Relaxed surfaces of Ni2In9 (P6/mmm)

Miller indices refer to the conventional cell with roughly a = 8.7 Å, c = 4.2 Å. A slab's termination, or an adsorbate's site, needn't be the most stable one. Unless it was free, the lattice is the bulk crystal's, which may come from another functional.

A (20-21) slab (36 In and 8 Ni atoms), relaxed in r2SCAN+rVV10 with the first 18 atoms held:
44
Lattice="8.6165 0 0 4.3082 11.2998 0 0 0 24.6132" pbc="T T F"
In 2.641 3.772 10.65
In 5.976 3.772 10.65
In 2.154 0.722 10.906
In 6.462 0.722 10.906
In 4.308 6.372 10.906
In 5.976 8.972 11.162
In 11.257 8.972 11.162
In 8.616 2.765 11.795
Ni 4.308 11.201 11.84
In 4.308 1.865 12.818
Ni 4.308 4.729 12.774
In 5.976 6.958 13.452
In 11.257 6.958 13.452
In 2.154 3.908 13.707
In 6.462 3.908 13.707
In 4.308 9.558 13.707
In 1.667 0.858 13.963
In 6.949 0.858 13.963
In 10.995 8.869 7.65
Ni 8.617 9.689 7.597
In 6.238 8.873 7.66
In 2.801 0.508 7.939
In 5.811 0.505 7.948
In 4.3 3.358 7.966
In 8.614 7.072 7.971
In 2.658 5.903 8.411
In 5.949 5.903 8.405
In 4.306 10.913 9.009
Ni 4.306 8.11 9.102
Ni 4.308 1.696 10.024
In 8.616 9.802 10.181
In 8.617 6.128 14.432
Ni 8.617 2.935 14.589
Ni 4.31 7.82 15.511
In 4.31 5.017 15.604
In 5.958 10.027 16.202
In 11.284 10.027 16.208
In 8.624 1.272 16.648
In 8.619 8.858 16.642
In 7.114 4.125 16.666
In 10.123 4.122 16.674
Ni 8.616 6.241 17.016
In 6.238 7.061 16.964
In 10.995 7.057 16.953

A (10-10) slab (36 In and 8 Ni atoms), relaxed in r2SCAN+rVV10 with the first 18 atoms held:
44
Lattice="8.4855 0 0 0 8.6165 0 0 0 29.2641" pbc="T T F"
In 2.121 4.308 11.583
In 6.364 4.308 11.583
Ni 0 0 12.145
Ni 4.243 0 12.145
In 2.121 1.667 13.107
In 6.364 1.667 13.107
In 2.121 6.949 13.107
In 6.364 6.949 13.107
In 0 0 14.632
In 4.243 0 14.632
In 2.121 1.667 16.157
In 6.364 1.667 16.157
In 2.121 6.949 16.157
In 6.364 6.949 16.157
Ni 0 0 17.119
Ni 4.243 0 17.119
In 2.121 4.308 17.681
In 6.364 4.308 17.681
In 0 4.308 6.866
In 2.178 2.798 8.653
In 6.307 2.798 8.653
In 2.178 5.818 8.653
In 6.307 5.818 8.653
Ni 4.243 4.308 9.638
Ni 0 4.308 9.704
In 2.136 0 10.141
In 6.349 0 10.141
In 0 2.124 10.84
In 0 6.493 10.84
In 4.243 2.152 10.881
In 4.243 6.465 10.881
In 4.243 2.124 18.424
In 0 2.152 18.383
In 0 6.465 18.383
In 4.243 6.493 18.424
In 2.107 0 19.123
In 6.379 0 19.123
Ni 0 4.308 19.626
Ni 4.243 4.308 19.561
In 2.065 2.798 20.611
In 6.421 2.798 20.611
In 2.065 5.818 20.611
In 6.421 5.818 20.611
In 4.243 4.308 22.399

A (10-11) slab (54 In and 12 Ni atoms), relaxed in r2SCAN+rVV10 with the first 24 atoms held:
66
Lattice="9.6044 0 0 1.8742 15.4019 0 0 0 25.4048" pbc="T T F"
In 9.546 4.791 10.858
In 5.681 12.492 10.858
In 5.181 2.6 11.195
In 1.315 10.301 11.195
In 2.811 4.366 11.949
In 1.315 7.346 11.949
In 8.551 12.067 11.949
In 7.055 15.047 11.949
Ni 7.614 3.821 12.088
Ni 3.748 11.522 12.088
In 7.614 1.411 12.702
In 5.681 5.261 12.702
In 3.748 9.112 12.702
In 1.816 12.962 12.702
Ni 3.748 6.702 13.317
Ni 9.488 14.403 13.317
In 0.442 3.177 13.456
In 8.551 6.157 13.456
In 6.181 10.878 13.456
In 4.686 13.858 13.456
In 0.442 0.222 14.21
In 6.181 7.923 14.21
In 1.816 5.732 14.547
In 7.555 13.433 14.547
In 3.936 11.617 7.201
In 9.278 9.554 8.107
In 3.504 1.681 8.266
In 5.377 14.139 8.34
In 6.845 11.25 8.36
In 1.194 3.38 8.638
In 3.947 4.65 8.595
In 6.104 0.375 8.675
Ni 5.78 2.899 8.743
In 9.144 6.7 8.691
In 2.247 8.126 8.651
Ni 2.021 10.664 8.664
In 9.729 12.376 8.717
In 6.734 5.18 9.649
In 8.176 2.331 9.655
Ni 1.957 5.82 9.702
In 4.376 9.948 9.819
In 2.872 12.962 9.826
Ni 7.725 13.506 9.751
In 4.371 6.977 10.583
In 10.123 14.76 10.611
In 6.978 3.464 14.794
In 3.126 11.247 14.822
In 4.625 5.262 15.579
In 3.121 8.276 15.585
Ni 9.376 4.718 15.654
Ni 5.54 12.404 15.703
In 7.051 0.491 15.75
In 10.367 13.044 15.755
In 9.123 2.447 16.73
In 7.372 5.848 16.688
Ni 5.475 7.56 16.741
In 7.958 11.524 16.714
Ni 11.321 15.325 16.662
In 5.25 10.097 16.754
In 3.55 13.574 16.81
In 6.303 14.844 16.766
In 10.256 6.973 17.045
In 2.119 1.141 17.139
In 2.12 4.085 17.065
In 7.824 8.67 17.298
In 3.561 6.606 18.204

A (21-31) slab (90 In and 20 Ni atoms), relaxed in r2SCAN+rVV10 with the first 36 atoms held:
110
Lattice="12.0932 0 0 0.1853 19.2079 0 0 0 26.0839" pbc="T T F"
In 10.512 0.574 11.122
Ni 12.093 7.731 11.085
In 10.605 10.178 11.122
Ni 12.186 17.334 11.085
In 5.654 2.495 11.173
In 5.746 12.099 11.173
In 2.977 3.895 11.868
In 3.07 13.499 11.868
In 0.3 5.295 12.562
In 7.535 7.216 12.613
In 0.393 14.898 12.562
In 7.628 16.82 12.613
Ni 5.954 0.059 12.65
Ni 6.047 9.663 12.65
In 3.277 1.022 12.991
In 4.512 7.745 13.042
In 10.558 7.745 13.042
In 3.37 10.626 12.991
In 4.604 17.349 13.042
In 10.651 17.349 13.042
In 5.654 4.865 13.093
In 5.746 14.468 13.093
Ni 2.977 5.827 13.433
Ni 3.07 15.431 13.433
In 8.631 0.592 13.522
In 1.488 8.275 13.471
In 8.723 10.196 13.522
In 1.581 17.879 13.471
In 5.954 1.992 14.216
In 6.047 11.596 14.216
In 3.277 3.391 14.911
In 3.37 12.995 14.911
In 10.512 5.313 14.962
Ni 9.024 7.76 14.999
In 10.605 14.917 14.962
Ni 9.116 17.364 14.999
In 9.026 17.012 7.293
In 7.118 9.327 7.48
In 6.771 18.978 7.675
In 10.439 1.897 7.842
In 10.531 11.523 7.777
In 1.432 1.54 8.06
In 1.543 11.151 8.074
In 4.704 2.016 8.171
In 4.915 11.42 8.218
Ni 12.203 13.325 8.225
Ni 12.116 3.702 8.346
In 11.675 8.796 8.357
In 9.703 14.349 8.368
In 11.794 18.359 8.389
Ni 9.289 19.165 8.811
In 2.559 4.222 8.869
Ni 9.257 9.67 8.886
In 2.643 13.807 8.877
In 7.737 2.449 9.043
In 9.72 4.585 9.008
In 0.231 6.104 9.005
In 7.844 12.172 9.038
In 0.239 15.625 9.145
In 9.473 7.261 10.091
In 4.532 9.111 10.201
In 4.636 18.755 10.18
Ni 3.117 1.92 10.292
Ni 3.231 11.533 10.282
In 9.605 16.758 10.291
In 7.471 9.517 10.607
In 1.421 0.094 10.724
In 1.511 9.721 10.723
In 0.144 12.597 10.723
In 2.762 16.374 10.734
In 7.618 19.092 10.654
In 0.104 2.956 10.807
In 2.643 6.781 10.758
In 6.38 8.71 15.326
In 8.92 12.535 15.277
In 6.446 18.324 15.35
In 8.88 2.893 15.361
In 7.512 5.77 15.361
In 7.603 15.397 15.36
In 1.591 15.606 15.429
In 1.552 5.974 15.477
Ni 5.793 3.957 15.802
Ni 5.906 13.57 15.792
In 11.697 17.941 15.792
In 4.491 6.38 15.882
In 4.573 15.944 15.904
In 11.644 8.23 15.993
In 8.97 19.073 16.939
In 1.179 3.319 17.046
In 1.286 13.042 17.041
In 8.792 9.387 17.079
In 11.397 10.906 17.076
In 6.38 1.684 17.207
Ni 11.86 5.821 17.197
In 6.465 11.269 17.215
Ni 12.013 15.533 17.273
In 11.413 1.141 17.716
In 9.442 6.694 17.727
Ni 9.001 11.789 17.738
In 9.508 16.34 17.695
Ni 8.914 2.166 17.859
In 4.109 4.071 17.865
In 4.32 13.474 17.912
In 7.48 4.34 18.01
In 7.592 13.95 18.024
In 10.678 13.594 18.242
In 10.585 3.967 18.307
In 2.438 15.72 18.409
In 1.905 6.164 18.604
In 0.183 17.687 18.791

A (10-10) slab (18 In and 4 Ni atoms), relaxed in r2SCAN+rVV10 with the first 7 atoms held:
22
Lattice="4.2427 0 0 0 8.6165 0 0 0 27.7395" pbc="T T F"
In 2.121 1.667 11.583
In 2.121 6.949 11.583
In 0 0 13.107
In 2.121 1.667 14.632
In 2.121 6.949 14.632
Ni 0 0 15.595
In 2.121 4.308 16.157
In 2.121 2.839 7.264
In 2.121 5.777 7.264
Ni 0 4.308 8.122
In 2.121 0 8.598
In 0 2.154 9.366
In 0 6.463 9.366
In 2.121 4.308 10.193
Ni 0 0 10.61
In 0 2.124 16.892
In 0 6.492 16.892
In 2.121 0 17.584
Ni 0 4.308 18.034
In 2.121 2.745 19.115
In 2.121 5.872 19.115
In 0 4.308 20.876

A (21-31) slab (45 In and 10 Ni atoms), relaxed in r2SCAN+rVV10 with the first 19 atoms held:
55
Lattice="9.6044 0 0 -0.1166 12.0927 0 0 0 25.3894" pbc="T T F"
In 6.676 0.272 10.642
In 9.546 1.442 10.693
In 2.811 2.611 10.744
In 9.488 7.488 10.693
In 8.929 10.506 11.122
Ni 1.758 12.018 11.085
In 7.055 5.629 11.173
In 5.681 2.939 11.868
In 4.307 0.249 12.562
In 2.316 7.465 12.613
Ni 9.488 5.953 12.65
In 8.551 3.267 12.991
In 1.816 4.437 13.042
In 1.758 10.483 13.042
In 4.686 5.606 13.093
Ni 3.748 2.921 13.433
In 1.315 1.409 13.471
In 8.929 8.624 13.522
In 7.555 5.935 14.216
In 2.098 8.842 7.268
In 0.19 6.586 7.77
In 7.609 10.431 7.947
In 8.069 1.473 7.958
Ni 5.894 0.006 8.204
In 7.573 4.622 8.164
In 4.751 9.573 8.288
In 0.758 11.617 8.379
In 5.324 2.559 8.792
Ni -0.04 9.101 8.802
In 6.95 7.62 8.871
In 3.615 0.07 9.184
In 0.417 4.485 10.198
Ni 7.671 3.094 10.325
In 2.341 9.406 10.279
In 6.106 3.247 14.834
Ni 1.66 8.834 14.945
In 4.32 10.522 14.95
In 0.808 6.263 15.335
In 3.767 7.507 15.306
In 6.613 8.74 15.293
In 3.375 1.627 15.599
Ni 5.582 5.768 15.802
In 3.182 4.516 15.908
In 1.275 11.455 15.961
In 6.162 1.008 16.716
In 8.18 11.19 16.935
In 0.15 8.626 17.142
In 7.832 6.304 17.218
Ni 3.666 11.783 17.155
In 2.835 9.356 17.687
In 5.533 3.974 17.812
Ni 7.341 8.843 17.779
In 5.171 7.452 17.973
In 5.561 10.552 18.323
In 3.638 1.711 18.762

A (30-31) slab (90 In and 20 Ni atoms), relaxed in r2SCAN+rVV10 with the first 40 atoms held:
110
Lattice="15.3704 0 0 -4.8303 16.5421 0 0 0 25.0689" pbc="T T F"
In 0.276 0.081 10.874
In -2.139 8.352 10.874
In 10.264 0.246 11.219
In 8.783 5.316 11.219
In 7.849 8.517 11.219
In 6.368 13.587 11.219
Ni 1.098 4.809 11.462
In 5.819 6.187 11.462
Ni 10.54 7.566 11.462
Ni -1.317 13.08 11.462
In 3.404 14.458 11.462
Ni 8.125 15.837 11.462
In 3.79 3.858 11.704
In 2.855 7.059 11.704
In 1.375 12.129 11.704
In 0.44 15.33 11.704
In 13.777 4.023 12.05
In 11.362 12.294 12.05
In 1.098 2.565 12.534
In -0.109 6.7 12.534
In -1.317 10.836 12.534
In -2.524 14.971 12.534
In 3.79 1.107 13.019
In 1.375 9.378 13.019
In 13.777 1.272 13.365
In 12.297 6.342 13.365
In 11.362 9.543 13.365
In 9.882 14.613 13.365
Ni 1.098 0.321 13.607
Ni 4.612 5.835 13.607
In 9.333 7.213 13.607
Ni -1.317 8.592 13.607
Ni 2.197 14.106 13.607
In 6.917 15.484 13.607
In 7.303 4.884 13.85
In 6.368 8.085 13.85
In 4.888 13.155 13.85
In 3.953 16.356 13.85
In 1.92 5.049 14.195
In -0.495 13.32 14.195
In -2.887 12.575 7.113
In 12.006 1.963 7.626
Ni 9.504 2.767 7.586
In 11.179 4.79 7.623
In 9.562 10.238 7.612
Ni 7.065 11.038 7.594
In 8.733 13.066 7.613
In 9.462 0.266 7.789
In 8.129 4.858 7.792
In 7.023 8.536 7.79
In 5.682 13.123 7.796
In 7.111 2.065 8.402
In 4.666 10.337 8.403
In 9.748 7.341 8.752
In 7.347 15.603 8.756
In -0.121 13.491 9.028
In 5.368 4.353 9.055
In 2.406 5.11 9.142
In 4.423 7.468 9.071
In 2.913 12.628 9.076
In 2.022 15.736 9.055
Ni 10.71 12.105 9.217
Ni 13.041 3.807 9.303
Ni 7.105 6.558 9.356
Ni 4.694 14.836 9.359
In 0.2 2.922 9.483
In -0.667 5.901 9.53
In -2.06 11.113 9.605
In -3.028 14.321 9.586
In 9.989 2.915 10.125
In 7.564 11.185 10.129
In 12.903 1.578 10.44
In 11.716 5.612 10.433
In 10.506 9.87 10.412
In 9.335 13.871 10.425
In 4.664 3.552 14.629
In 3.402 7.8 14.644
In 1.021 16.06 14.636
In 2.23 11.801 14.657
In 7.578 2.215 14.944
In 5.173 10.487 14.94
In 0.395 7.35 15.483
In -0.574 10.558 15.464
In -1.966 15.771 15.539
In 1.996 2.207 15.586
Ni 8.042 6.836 15.71
Ni 5.631 15.114 15.713
Ni 4.526 1.323 15.766
In 15.161 0.019 15.926
Ni 2.026 9.567 15.852
In 12.199 0.777 16.014
In 10.714 5.936 16.014
In 12.857 8.181 16.041
In 9.824 9.044 15.993
In 8.313 14.203 15.998
In 5.39 6.068 16.313
In 2.989 14.33 16.317
In 10.456 3.064 16.667
In 8.07 11.334 16.666
In 9.438 0.271 17.277
In 8.105 4.864 17.28
In 7.055 8.549 17.273
In 5.714 13.136 17.279
In 6.388 0.34 17.446
In 5.561 3.167 17.443
Ni 8.063 2.363 17.483
In 4.003 8.606 17.456
Ni 5.671 10.633 17.475
In 3.174 11.434 17.457
In 0.253 9.096 17.956

A (11-21) slab (36 In and 8 Ni atoms), relaxed in r2SCAN+rVV10 with the first 16 atoms held:
44
Lattice="9.6044 0 0 -1.9909 9.3958 0 0 0 25.2619" pbc="T T F"
Ni 3.748 0.675 10.534
In 1.816 2.241 10.534
Ni -0.117 3.807 10.534
In 4.686 3.361 10.876
In 2.316 5.28 10.876
In 6.181 0.619 12.046
In 7.555 3.397 12.046
In -0.675 6.176 12.046
In 1.758 8.095 12.046
In 3.19 1.515 13.216
In 0.82 3.434 13.216
Ni 5.623 2.988 13.557
In 3.69 4.554 13.557
Ni 1.758 6.12 13.557
In 6.56 5.674 13.899
In 4.191 7.593 13.899
In 7.543 9.309 7.018
In 2.676 0.936 7.816
In 0.361 2.812 7.816
Ni 7.77 1.496 7.951
Ni -0.147 7.912 7.951
In 7.214 6.618 8.364
In 4.979 8.429 8.364
In 5.34 1.537 8.556
In 0.396 5.543 8.556
In 7.208 3.836 8.992
In 2.259 7.846 8.992
In 8.587 1.053 10.361
In -0.75 8.618 10.361
In 8.014 2.89 15.047
In 1.166 8.439 15.047
In 5.54 1 15.086
In -0.17 5.627 15.086
In 5.064 3.778 16.295
In 2.646 5.737 16.295
Ni 7.406 5.177 16.496
Ni 3.53 8.318 16.496
In 8.007 0.351 16.794
In -1.316 7.906 16.794
In 5.476 6.758 16.897
In 7.543 3.113 18.14
In 1.482 8.024 18.14
In 5.23 1.089 18.165
In -0.019 5.343 18.165

A (30-31) slab (45 In and 10 Ni atoms), relaxed in r2SCAN+rVV10 with the first 20 atoms held:
55
Lattice="8.6165 0 0 4.3082 14.7543 0 0 0 25.0689" pbc="T T F"
In 8.616 3.948 10.874
In 5.976 13.581 11.219
In 11.257 13.581 11.219
Ni 8.616 1.144 11.462
Ni 4.308 6.062 11.462
In 4.308 10.98 11.462
In 2.641 8.379 11.704
In 5.976 8.379 11.704
In 4.308 3.258 12.05
In 2.154 5.433 12.534
In 6.462 5.433 12.534
In 8.616 7.608 13.019
In 1.667 2.487 13.365
In 6.949 2.487 13.365
Ni 8.616 4.804 13.607
Ni 4.308 9.722 13.607
In 4.308 14.64 13.607
In 5.976 12.039 13.85
In 11.257 12.039 13.85
In 4.308 6.919 14.195
In 2.838 0.98 7.622
In 5.78 0.981 7.622
Ni 8.618 13.56 7.575
In 6.227 12.819 7.785
In 11.009 12.818 7.783
In 8.618 11.078 8.426
In 8.617 0.33 8.747
In 4.303 7.419 9.145
In 5.933 10.031 9.06
In 11.297 10.03 9.061
Ni 4.308 2.497 9.297
Ni 4.309 12.332 9.359
In 2.751 4.675 9.514
In 5.864 4.675 9.516
In 8.617 14.063 10.118
In 2.212 1.725 10.438
In 6.407 1.727 10.435
In 6.521 9.102 14.657
In 10.709 9.104 14.653
In 8.615 11.55 14.934
In 6.949 6.088 15.481
In 10.287 6.092 15.482
Ni 4.307 13.313 15.716
Ni 8.617 8.295 15.844
In 1.614 0.879 16.006
In 7.005 0.879 16.009
In 8.624 3.56 16.043
In 4.308 10.558 16.305
In 8.614 14.598 16.675
In 6.225 12.835 17.28
In 11.003 12.833 17.276
In 7.141 9.92 17.452
In 10.089 9.921 17.451
Ni 8.614 12.09 17.464
In 8.617 6.475 17.979

A (11-20) slab (54 In and 12 Ni atoms), relaxed in r2SCAN+rVV10 with the first 26 atoms held:
66
Lattice="8.4855 0 0 0 14.9241 0 0 0 27.2647" pbc="T T F"
In 0 3.731 11.478
In 4.243 3.731 11.478
In 0 11.193 11.478
In 4.243 11.193 11.478
In 2.121 1.525 11.965
In 6.364 1.525 11.965
In 2.121 13.399 11.965
In 6.364 13.399 11.965
In 0 0 13.632
In 4.243 0 13.632
Ni 0 2.487 13.632
Ni 4.243 2.487 13.632
In 2.121 4.413 13.632
In 6.364 4.413 13.632
In 2.121 10.511 13.632
In 6.364 10.511 13.632
Ni 0 12.437 13.632
Ni 4.243 12.437 13.632
In 2.121 1.525 15.3
In 6.364 1.525 15.3
In 2.121 13.399 15.3
In 6.364 13.399 15.3
In 0 3.731 15.786
In 4.243 3.731 15.786
In 0 11.193 15.786
In 4.243 11.193 15.786
In 0 4.811 6.652
In 0 10.113 6.652
In 2.529 5.89 7.555
In 5.957 5.89 7.555
In 2.529 9.034 7.555
In 5.957 9.034 7.555
In 0 7.462 8.884
In 2.115 3.363 9.27
In 6.37 3.363 9.27
Ni 4.243 4.993 9.328
Ni 4.243 9.931 9.328
In 2.115 11.562 9.27
In 6.37 11.562 9.27
Ni 0 5.002 9.355
Ni 0 9.922 9.355
In 4.243 7.462 9.78
In 1.974 5.996 11.024
In 6.512 5.996 11.024
In 1.974 8.928 11.024
In 6.512 8.928 11.024
In 2.269 5.996 16.24
In 6.216 5.996 16.24
In 2.269 8.928 16.24
In 6.216 8.928 16.24
In 0 7.462 17.484
Ni 0 4.993 17.936
Ni 4.243 5.002 17.909
Ni 0 9.931 17.936
Ni 4.243 9.922 17.909
In 2.128 3.363 17.994
In 6.358 3.363 17.994
In 2.128 11.562 17.994
In 6.358 11.562 17.994
In 4.243 7.462 18.38
In 1.714 5.89 19.709
In 6.771 5.89 19.709
In 1.714 9.034 19.709
In 6.771 9.034 19.709
In 4.243 4.811 20.612
In 4.243 10.113 20.612

A (31-40) slab (45 In and 10 Ni atoms), relaxed in r2SCAN+rVV10 with the first 25 atoms held:
55
Lattice="4.2427 0 0 0 31.0671 0 0 0 27.7477" pbc="T T F"
Ni 0 29.872 11.954
In 2.121 13.799 12.11
In 2.121 7.632 12.155
In 0 5.377 12.299
In 0 20.911 12.299
In 2.121 3.122 12.444
In 2.121 28.022 12.488
Ni 0 11.949 12.644
In 2.121 0.192 13.289
In 0 9.559 13.334
In 2.121 18.926 13.379
Ni 0 7.169 14.024
In 2.121 15.996 14.225
In 2.121 22.163 14.18
In 0 13.741 14.369
In 0 29.275 14.369
In 2.121 11.486 14.513
In 2.121 5.32 14.558
Ni 0 20.313 14.714
In 2.121 8.557 15.359
In 0 17.923 15.404
In 2.121 27.29 15.448
Ni 0 15.534 16.094
In 2.121 30.527 16.249
In 2.121 24.36 16.294
In 2.121 25.016 7.31
In 0 19.398 8.003
In 2.121 21.798 7.986
In 2.121 27.883 8.06
Ni 0 26.284 8.507
In 0 23.847 9.081
In 2.121 2.432 9.283
Ni 0 21.513 9.891
In 2.121 30.361 10.002
In 2.121 5.336 10.057
In 0 28.076 10.24
In 2.121 19.701 10.335
Ni 0 3.599 10.51
In 2.121 25.752 10.523
In 0 1.193 11.198
In 2.121 22.891 11.178
In 2.121 10.774 11.415
In 0 22.042 16.521
In 0 6.581 16.641
In 2.121 13.697 16.636
In 2.121 19.819 16.652
Ni 0 28.791 16.804
In 2.121 16.761 17.418
In 0 26.39 17.582
Ni 0 23.963 18.095
In 2.121 28.418 18.423
In 0 14.709 18.724
In 2.121 22.2 18.788
In 2.121 25.258 19.55
In 0 23.29 20.869

A (21-31) slab (45 In and 10 Ni atoms), relaxed in r2SCAN+rVV10 with the first 22 atoms held:
55
Lattice="9.6044 0 0 -0.1166 12.0927 0 0 0 26.0331" pbc="T T F"
In 2.316 9.347 10.908
Ni 7.614 2.958 10.996
In 0.442 4.47 10.959
In 6.676 0.272 11.337
In 9.546 1.442 11.388
In 2.811 2.611 11.438
In 9.488 7.488 11.388
In 8.929 10.506 11.817
Ni 1.758 12.018 11.779
In 7.055 5.629 11.868
In 5.681 2.939 12.562
In 4.307 0.249 13.257
Ni 9.488 5.953 13.345
In 2.316 7.465 13.307
In 8.551 3.267 13.686
In 1.816 4.437 13.736
In 1.758 10.483 13.736
In 4.686 5.606 13.787
Ni 3.748 2.921 14.128
In 1.315 1.409 14.166
In 8.929 8.624 14.216
In 7.555 5.935 14.911
In 3.959 11.541 6.987
In 2.096 9.121 7.814
In 0.353 6.655 8.419
In 8.056 1.453 8.593
In 7.637 10.447 8.68
Ni 5.73 12.045 8.817
In 7.77 4.567 8.851
In 0.825 11.664 9.025
In 4.846 9.382 9.244
In 5.317 2.521 9.475
In 7.08 7.542 9.511
Ni -0.012 9.098 9.484
In 3.705 0.001 10.084
In 6.083 3.194 15.492
Ni 1.655 8.842 15.63
In 4.292 10.514 15.612
In 0.825 6.265 16.039
In 3.765 7.527 15.994
In 6.615 8.754 15.977
In 3.37 1.681 16.391
Ni 5.588 5.792 16.478
In 3.261 4.544 16.622
In 1.255 11.497 16.645
In 6.01 1.129 17.74
In 8.13 11.3 17.691
In 0.122 8.727 17.77
Ni 3.657 11.735 17.772
In 7.93 6.345 17.954
In 6.11 4.001 18.411
Ni 7.336 8.873 18.45
In 2.819 9.347 18.378
In 5.194 7.461 18.631
In 5.524 10.531 19.02
